Crystal record: Sr4Ti2MoRuO12 (I4/mmm)

This crystal was built from Sr2TiOsO6 (I4/m; itself a constructed crystal) by replacing Os by Ru, then rearranging the Ti and Ru atoms into a pattern of space group P4/mmm, then replacing 50% of the Ru by Mo in an ordered pattern.

Our DFT code relaxed the cell in r2SCAN, with our DFT code's soft PAW datasets, plane waves to 500 eV, Gaussian smearing of 0.1 eV. A copy was also relaxed with the hybrid HSE06 (our DFT code) and PBEsol (our DFT code).

Computing times, on virtual CPUs of a shared AMD EPYC server
Method | k-points | One run
r2SCAN (our DFT code) | 6×6×6 | 1.9 min on 1 CPU
r2SCAN (VASP) | 6×6×6 | not given
PBEsol (our DFT code) | 6×6×6 | 76 s on 1 CPU
MS2 (VASP) | 6×6×6 | not given
OFR2 (VASP) | 6×6×6 | not given
HSE12s (our DFT code) | 6×6×6 | 61 s on 12 CPUs
HSE06 (our DFT code) | 6×6×6 | 64 s on 12 CPUs
PBEsol+DMFT (w2dynamics) | 6×6×6 | not given
One run is the wall time to compute the 20-atom cell from scratch, at fixed geometry with those k-points, plus any analysis of its bands, orbitals and charges, which differs between methods. DMFT's k-points and times are for primitive cells, which can have fewer atoms, and one run covers its bands and all the iterations of its loop.

data_Sr4Ti2MoRuO12
_symmetry_space_group_name_H-M 'I4/mmm'
_symmetry_Int_Tables_number 139
_cell_length_a 7.886
_cell_length_b 7.886
_cell_length_c 7.79
_cell_angle_alpha 90
_cell_angle_beta 90
_cell_angle_gamma 90
loop_
_atom_site_label
_atom_site_fract_x
_atom_site_fract_y
_atom_site_fract_z
O1 0 0.2465 0.5
O2 0 0.2578 0
O3 0 0 0.2557
O4 0 0.5 0.25
Ti1 0 0.5 0
Mo1 0 0 0.5
Ru1 0 0 0
Sr1 0.25 0.25 0.25

Band gap (eV): r2SCAN gives 0.60, HSE06 gives 1.29, PBEsol gives 0.50
Formation energy (eV/atom): r2SCAN gives −2.943, HSE06 gives −2.748, PBEsol gives −2.778
Volume per atom (Å³): r2SCAN gives 12.11, HSE06 gives 12.03, PBEsol gives 11.91
Bulk modulus (GPa): HSE06 gives 184, PBEsol gives 190

In r2SCAN the gap is indirect; the valence edge is mainly Ru d and O p; the conduction edge is mainly Mo d and O p. Dynamical mean-field theory (PBEsol+DMFT in w2dynamics; U = 3.7 eV and J = 0.53 eV on Mo d; U = 4.8 eV and J = 0.62 eV on Ru d; a static U of 8 eV on O p) describes the paramagnet at 600 K. Such results depend on U and J, and a gap is typically 0.6 eV off. The paramagnet is an insulator, whose states are 75% Mo and Ru d just below the gap and 67% just above. It has a gap of about 0.5 eV and no large unscreened d moment.

At 0 K, PBEsol finds no imaginary vibration at the zone centre, though the machine-learned potential SevenNet-0 finds it unstable, with imaginary vibration at the zone centre (down to 96i cm⁻¹). Its r2SCAN energy of mixing from Sr2TiRuO6 and Sr2TiMoO6 in the P4/mmm structure is −52 meV/atom.